Relaxed point defects in Co2P3As (P21)

Each is one defect in a periodic cell, named by the atoms that it adds and removes. Nearby atoms may have rearranged, and its site needn't be the most stable one. Unless it was free, the lattice is the bulk crystal's, which may come from another functional.

As in place of one Co atom (As13Co23P36, charge +4), relaxed in r2SCAN:
72
Lattice="0.899 0 10.3128 7.9801 -5.6051 -5.1419 7.9801 5.6051 -5.1419" pbc="T T T"
Co 13.333 -0.023 -7.921
P 12.693 -2.1 -7.359
As 13.001 0.742 -5.724
P 10.084 -3.57 -5.535
P 10.064 2.058 -5.526
Co 12.095 -2.778 -5.341
Co 12.094 2.846 -5.319
P 11.412 -0.773 -4.991
Co 9.403 0.054 -4.979
Co 15.085 0.025 -4.936
As 8.595 -2.083 -4.569
As 8.588 3.544 -4.56
P 6.176 -3.503 -3.154
P 6.167 2.102 -3.182
P 11.893 2.341 -3.18
P 8.657 0.752 -3.058
P 8.874 -4.906 -2.942
P 14.554 0.717 -2.896
As 11.208 -0.082 -2.794
Co 5.356 -0.024 -2.791
Co 8.231 -2.835 -2.361
Co 8.227 2.773 -2.364
P 10.329 -2.317 -2.187
P 4.711 -2.079 -2.208
P 10.312 3.53 -2.184
P 7.396 -0.715 -1.981
P 7.398 4.899 -1.979
P 13.258 -0.736 -1.831
As 5.014 0.721 -0.603
P 7.732 -3.582 -0.37
P 7.715 2.053 -0.38
P 13.362 2.063 -0.329
Co 9.753 -2.785 -0.17
As 10.624 0.768 -0.228
Co 9.741 2.835 -0.17
Co 1.494 0.039 0.185
Co 7.119 0.035 0.187
Co 12.723 0.047 0.23
P 9.078 -0.818 0.369
P 14.767 -0.752 0.421
P 3.5 -0.74 0.374
P 9.118 4.84 0.413
As 6.249 -2.089 0.594
As 11.86 -2.102 0.609
As 6.22 3.517 0.593
P 9.443 -3.524 2.014
P 3.867 2.067 1.965
P 9.463 2.122 2.025
P 6.537 0.713 2.2
P 12.159 0.735 2.277
Co 3.004 -0.034 2.373
Co 8.655 -0.026 2.366
Co 8.641 5.573 2.388
Co 5.89 -2.829 2.817
Co 11.494 -2.839 2.798
Co 5.907 2.758 2.806
Co 11.504 2.785 2.825
P 7.989 -2.099 2.956
P 7.989 3.52 2.964
P 10.672 -0.724 3.137
P 5.071 -0.694 3.181
As 8.222 0.741 4.546
As 8.279 -4.871 4.588
As 2.65 0.697 4.582
P 5.375 2.034 4.78
Co 7.389 -2.759 4.985
Co 7.385 2.844 4.977
Co 4.752 0.035 5.343
P 6.753 -0.762 5.539
As 3.878 -2.067 5.765
P 4.163 0.71 7.364
P 2.704 -0.701 8.328

As in place of one Co atom (As13Co23P36, charge +3, atomic moments summing to 0.8 μB), relaxed in r2SCAN:
72
Lattice="0.899 0 10.3128 7.9801 -5.6051 -5.1419 7.9801 5.6051 -5.1419" pbc="T T T"
Co 13.338 -0.023 -7.918
P 12.69 -2.095 -7.35
As 12.998 0.738 -5.725
P 10.087 -3.569 -5.532
P 10.065 2.054 -5.537
Co 12.097 -2.777 -5.337
Co 12.093 2.849 -5.324
P 11.426 -0.767 -4.953
Co 9.408 0.05 -4.995
Co 15.087 0.027 -4.935
As 8.599 -2.083 -4.565
As 8.591 3.538 -4.562
P 6.174 -3.505 -3.154
P 6.161 2.103 -3.179
P 11.883 2.319 -3.189
P 8.655 0.745 -3.074
P 8.874 -4.909 -2.939
P 14.555 0.718 -2.897
As 11.216 -0.065 -2.757
Co 5.35 -0.027 -2.79
Co 8.229 -2.838 -2.358
Co 8.223 2.765 -2.369
P 10.326 -2.3 -2.183
P 4.709 -2.084 -2.209
P 10.313 3.523 -2.19
P 7.397 -0.716 -1.979
P 7.402 4.895 -1.979
P 13.264 -0.737 -1.828
As 5.015 0.724 -0.6
P 7.732 -3.576 -0.367
P 7.72 2.052 -0.378
As 10.641 0.762 -0.312
P 13.364 2.06 -0.331
Co 9.752 -2.775 -0.165
Co 9.741 2.839 -0.172
Co 1.496 0.039 0.186
Co 7.118 0.036 0.186
Co 12.748 0.041 0.238
P 9.1 -0.789 0.391
P 14.776 -0.752 0.427
P 3.503 -0.74 0.374
P 9.118 4.841 0.408
As 6.247 -2.086 0.595
As 11.863 -2.095 0.614
As 6.224 3.517 0.597
P 9.441 -3.516 2.015
P 3.86 2.069 1.975
P 9.455 2.108 2.011
P 6.534 0.71 2.207
P 12.15 0.726 2.256
Co 3.003 -0.035 2.371
Co 8.631 -0.03 2.379
Co 8.642 5.576 2.385
Co 5.889 -2.829 2.816
Co 11.492 -2.837 2.801
Co 5.907 2.76 2.807
Co 11.5 2.781 2.816
P 7.983 -2.096 2.959
P 7.995 3.513 2.963
P 10.661 -0.717 3.135
P 5.067 -0.695 3.176
As 8.283 -4.871 4.587
As 2.647 0.703 4.58
As 8.214 0.741 4.55
P 5.373 2.037 4.783
Co 7.39 -2.759 4.986
Co 7.383 2.845 4.98
Co 4.749 0.036 5.343
P 6.75 -0.762 5.544
As 3.875 -2.072 5.76
P 4.159 0.709 7.366
P 2.701 -0.704 8.325

As in place of one Co atom (As13Co23P36, charge +1, atomic moments summing to 0.9 μB), loosely relaxed in r2SCAN:
72
Lattice="0.899 0 10.3128 7.9801 -5.6051 -5.1419 7.9801 5.6051 -5.1419" pbc="T T T"
Co 13.344 -0.027 -7.907
P 12.691 -2.098 -7.337
As 12.978 0.725 -5.711
P 10.068 2.037 -5.558
P 10.092 -3.568 -5.533
Co 12.096 -2.772 -5.326
Co 12.092 2.855 -5.327
Co 9.387 0.034 -5.098
P 11.406 -0.752 -4.885
Co 15.084 0.031 -4.933
As 8.598 -2.08 -4.58
As 8.598 3.521 -4.57
P 6.171 -3.507 -3.152
P 6.171 2.099 -3.166
P 11.866 2.297 -3.184
P 8.745 0.725 -3.087
P 8.877 -4.909 -2.94
P 14.545 0.721 -2.901
Co 5.351 -0.03 -2.789
As 11.156 -0.021 -2.68
Co 8.225 -2.842 -2.365
Co 8.231 2.76 -2.379
P 10.321 -2.275 -2.162
P 4.711 -2.086 -2.209
P 10.319 3.52 -2.185
P 7.418 -0.702 -2
P 7.409 4.891 -1.98
P 13.248 -0.729 -1.829
As 5.015 0.728 -0.593
P 7.727 -3.571 -0.371
P 7.731 2.055 -0.383
As 10.67 0.756 -0.345
P 13.368 2.055 -0.335
Co 9.745 2.842 -0.152
Co 9.744 -2.781 -0.143
Co 1.498 0.034 0.183
Co 7.123 0.041 0.173
Co 12.784 0.034 0.257
P 9.121 -0.77 0.404
P 14.786 -0.756 0.436
P 3.507 -0.743 0.38
P 9.114 4.839 0.407
As 6.243 -2.081 0.587
As 11.869 -2.092 0.615
As 6.224 3.518 0.592
P 9.437 -3.51 2.022
P 3.843 2.078 1.993
P 9.449 2.099 2.007
P 6.537 0.711 2.212
P 12.144 0.719 2.237
Co 3.001 -0.034 2.373
Co 8.611 -0.036 2.378
Co 8.639 5.579 2.389
Co 5.888 -2.82 2.812
Co 11.494 -2.839 2.797
Co 5.902 2.768 2.803
Co 11.501 2.781 2.803
P 7.976 -2.091 2.961
P 7.993 3.509 2.965
P 10.655 -0.72 3.11
P 5.061 -0.691 3.169
As 8.195 0.736 4.545
As 8.287 -4.874 4.591
As 2.64 0.705 4.583
P 5.373 2.04 4.782
Co 7.389 -2.761 4.985
Co 7.382 2.842 4.983
Co 4.745 0.037 5.341
P 6.749 -0.759 5.543
As 3.88 -2.077 5.755
P 4.162 0.707 7.366
P 2.703 -0.706 8.321

P in place of one Co atom (As12Co23P37, charge +2), relaxed in r2SCAN:
72
Lattice="0.899 0 10.3128 7.9801 -5.6051 -5.1419 7.9801 5.6051 -5.1419" pbc="T T T"
Co 13.334 -0.023 -7.908
P 12.681 -2.086 -7.329
As 12.986 0.728 -5.707
P 10.091 -3.567 -5.526
P 10.072 2.047 -5.543
Co 12.096 -2.77 -5.316
Co 12.096 2.849 -5.327
Co 9.412 0.046 -5.007
Co 15.089 0.03 -4.936
P 11.44 -0.748 -4.814
As 8.604 -2.083 -4.56
As 8.595 3.532 -4.568
P 6.174 -3.504 -3.151
P 6.154 2.11 -3.17
P 11.866 2.223 -3.193
P 8.669 0.74 -3.09
P 8.882 -4.909 -2.936
P 14.547 0.724 -2.906
Co 5.35 -0.025 -2.788
P 11.275 -0.076 -2.721
Co 8.239 -2.837 -2.357
Co 8.224 2.758 -2.376
P 10.346 -2.234 -2.18
P 4.711 -2.085 -2.207
P 10.33 3.495 -2.203
P 7.41 -0.716 -1.979
P 7.407 4.896 -1.981
P 13.213 -0.726 -1.849
As 5.01 0.731 -0.595
P 7.733 -3.57 -0.368
As 10.65 0.743 -0.443
P 7.724 2.05 -0.379
P 13.363 2.058 -0.337
Co 9.752 -2.77 -0.165
Co 9.741 2.835 -0.18
Co 1.498 0.036 0.185
Co 7.117 0.039 0.18
Co 12.757 0.036 0.237
P 9.118 -0.767 0.389
P 14.778 -0.75 0.439
P 3.506 -0.748 0.378
P 9.119 4.839 0.401
As 6.242 -2.082 0.594
As 11.861 -2.091 0.618
As 6.228 3.519 0.597
P 9.438 -3.51 2.013
P 3.845 2.072 1.995
P 9.449 2.103 1.997
P 6.529 0.712 2.207
P 12.135 0.72 2.241
Co 3.005 -0.044 2.37
Co 8.62 -0.028 2.373
Co 8.634 5.576 2.385
Co 5.888 -2.828 2.81
Co 11.491 -2.83 2.81
Co 5.896 2.766 2.805
Co 11.499 2.78 2.807
P 7.979 -2.091 2.957
P 7.991 3.51 2.961
P 10.647 -0.707 3.14
P 5.065 -0.698 3.171
As 8.283 -4.871 4.589
As 2.645 0.708 4.575
As 8.211 0.744 4.551
P 5.371 2.041 4.785
Co 7.389 -2.757 4.984
Co 7.379 2.85 4.982
Co 4.747 0.037 5.343
P 6.749 -0.759 5.544
As 3.872 -2.077 5.753
P 4.158 0.71 7.368
P 2.699 -0.705 8.322

P in place of one Co atom (As12Co23P37, charge +4), relaxed in r2SCAN:
72
Lattice="0.899 0 10.3128 7.9801 -5.6051 -5.1419 7.9801 5.6051 -5.1419" pbc="T T T"
Co 13.328 -0.022 -7.913
P 12.687 -2.091 -7.346
As 12.993 0.732 -5.709
P 10.084 -3.568 -5.535
P 10.063 2.051 -5.533
Co 12.091 -2.775 -5.327
Co 12.093 2.834 -5.315
Co 9.393 0.056 -4.999
P 11.41 -0.759 -4.884
Co 15.089 0.028 -4.943
As 8.597 -2.079 -4.576
As 8.587 3.545 -4.569
P 6.164 2.105 -3.171
P 11.884 2.269 -3.164
P 6.181 -3.501 -3.145
P 8.671 0.749 -3.072
P 8.882 -4.9 -2.944
P 14.55 0.723 -2.908
P 11.292 -0.123 -2.794
Co 5.358 -0.022 -2.785
Co 8.248 -2.824 -2.365
Co 8.23 2.768 -2.369
P 10.354 -2.273 -2.184
P 4.713 -2.079 -2.2
P 10.321 3.512 -2.189
P 7.412 -0.712 -1.983
P 7.404 4.901 -1.984
P 13.214 -0.728 -1.862
As 5.007 0.723 -0.596
P 7.738 -3.577 -0.375
P 7.715 2.051 -0.384
As 10.627 0.762 -0.284
P 13.364 2.064 -0.33
Co 9.757 -2.776 -0.171
Co 9.74 2.832 -0.171
Co 1.494 0.04 0.182
Co 7.116 0.036 0.183
Co 12.725 0.046 0.215
P 3.5 -0.75 0.378
P 9.081 -0.809 0.369
P 14.765 -0.751 0.433
P 9.119 4.839 0.412
As 6.242 -2.088 0.59
As 11.861 -2.096 0.609
As 6.222 3.52 0.583
P 9.44 -3.524 2.019
P 3.862 2.069 1.976
P 9.459 2.119 2.022
P 6.532 0.714 2.199
P 12.15 0.734 2.268
Co 3.005 -0.04 2.374
Co 8.652 -0.025 2.369
Co 8.636 5.574 2.391
Co 5.887 -2.831 2.813
Co 11.494 -2.833 2.799
Co 5.897 2.764 2.803
Co 11.506 2.787 2.819
P 7.985 -2.097 2.956
P 7.985 3.521 2.964
P 10.661 -0.721 3.125
P 5.068 -0.7 3.179
As 8.276 -4.868 4.596
As 2.649 0.699 4.579
As 8.21 0.747 4.554
P 5.372 2.035 4.78
Co 7.388 -2.757 4.987
Co 7.379 2.849 4.98
Co 4.75 0.037 5.343
P 6.746 -0.762 5.541
As 3.874 -2.067 5.76
P 4.166 0.714 7.365
P 2.704 -0.703 8.325

P in place of one Co atom (As12Co23P37, charge +3, atomic moments summing to 0.8 μB), relaxed in r2SCAN:
72
Lattice="0.899 0 10.3128 7.9801 -5.6051 -5.1419 7.9801 5.6051 -5.1419" pbc="T T T"
Co 13.332 -0.023 -7.91
P 12.683 -2.088 -7.337
As 12.992 0.73 -5.708
P 10.087 -3.567 -5.53
P 10.064 2.049 -5.54
Co 12.093 -2.77 -5.32
Co 12.093 2.839 -5.319
Co 9.403 0.051 -5.002
P 11.424 -0.753 -4.851
Co 15.091 0.029 -4.94
As 8.6 -2.081 -4.569
As 8.591 3.538 -4.567
P 6.158 2.108 -3.172
P 11.876 2.253 -3.178
P 6.178 -3.502 -3.148
P 8.667 0.744 -3.082
P 8.881 -4.904 -2.94
P 14.55 0.722 -2.908
P 11.285 -0.101 -2.753
Co 5.352 -0.024 -2.787
Co 8.244 -2.828 -2.361
Co 8.227 2.761 -2.373
P 10.35 -2.257 -2.182
P 4.711 -2.083 -2.203
P 10.323 3.506 -2.197
P 7.408 -0.713 -1.979
P 7.406 4.898 -1.982
P 13.217 -0.727 -1.854
As 5.009 0.727 -0.596
P 7.736 -3.572 -0.372
As 10.642 0.751 -0.375
P 7.72 2.05 -0.381
P 13.365 2.06 -0.331
Co 9.756 -2.77 -0.169
Co 9.742 2.833 -0.179
Co 1.496 0.038 0.184
Co 7.116 0.037 0.182
Co 12.744 0.04 0.226
P 9.1 -0.786 0.382
P 14.774 -0.75 0.437
P 3.503 -0.748 0.377
P 9.12 4.839 0.407
As 6.243 -2.086 0.594
As 11.862 -2.094 0.616
As 6.227 3.519 0.592
P 9.439 -3.515 2.015
P 3.857 2.072 1.983
P 9.452 2.109 2.007
P 6.531 0.712 2.204
P 12.142 0.725 2.253
Co 3.005 -0.04 2.372
Co 8.633 -0.027 2.371
Co 8.636 5.575 2.387
Co 5.887 -2.831 2.813
Co 11.492 -2.831 2.806
Co 5.897 2.765 2.805
Co 11.501 2.782 2.812
P 7.981 -2.094 2.957
P 7.989 3.514 2.963
P 10.653 -0.712 3.132
P 5.066 -0.699 3.176
As 8.28 -4.87 4.591
As 2.647 0.704 4.577
As 8.209 0.745 4.551
P 5.371 2.039 4.783
Co 7.388 -2.757 4.986
Co 7.378 2.849 4.981
Co 4.748 0.037 5.344
P 6.748 -0.76 5.543
As 3.873 -2.073 5.757
P 4.16 0.711 7.367
P 2.701 -0.704 8.324
